Relaxed point defects in LaAg4Mg2 (I4/mmm)

Each is one defect in a periodic cell, named by the atoms that it adds and removes. Nearby atoms may have rearranged, and its site needn't be the most stable one. Unless it was free, the lattice is the bulk crystal's, which may come from another functional.

One La vacancy (Ag32La7Mg16), relaxed in r2SCAN:
55
Lattice="0 0 11.3156 7.1789 -7.1789 -5.6578 7.1789 7.1789 5.6578" pbc="T T T"
Ag 5.79 -5.79 -2.847
La 3.589 -3.589 -2.829
Mg 7.179 -3.58 -1.412
Ag 4.98 -4.98 0
Ag 4.916 -2.192 0
Ag 9.442 -2.192 0
Ag 2.068 -2.068 0
La 7.179 0 0
Mg 7.179 -3.58 1.412
Mg 3.587 0 1.42
Mg 10.771 0 1.42
Ag 5.79 -5.79 2.847
La 3.589 -3.589 2.829
Ag 1.389 -1.389 2.811
Ag 5.788 -1.391 2.829
Ag 8.57 -1.391 2.829
Ag 1.389 1.389 2.811
Ag 5.788 1.391 2.829
Ag 8.57 1.391 2.829
La 3.589 3.589 2.829
Mg 7.179 -3.592 4.238
Mg 3.599 0 4.246
Mg 10.759 0 4.246
Mg 7.179 3.592 4.238
Ag 5.111 -5.111 5.658
Ag 4.987 -2.263 5.658
Ag 9.371 -2.263 5.658
Ag 2.198 -2.198 5.658
La 0 0 5.658
La 7.179 0 5.658
Ag 2.198 2.198 5.658
Ag 4.987 2.263 5.658
Ag 9.371 2.263 5.658
Ag 5.111 5.111 5.658
Mg 7.179 -3.592 7.077
Mg 3.599 0 7.069
Mg 10.759 0 7.069
Mg 7.179 3.592 7.077
Ag 1.389 -1.389 8.505
Ag 5.788 -1.391 8.487
Ag 8.57 -1.391 8.487
Ag 1.389 1.389 8.505
Ag 5.788 1.391 8.487
Ag 8.57 1.391 8.487
La 3.589 3.589 8.487
Ag 5.79 5.79 8.469
Mg 3.587 0 9.896
Mg 10.771 0 9.896
Mg 7.179 3.58 9.904
Ag 2.068 2.068 11.316
Ag 4.916 2.192 11.316
Ag 9.442 2.192 11.316
Ag 4.98 4.98 11.316
Mg 7.179 3.58 12.727
Ag 5.79 5.79 14.162
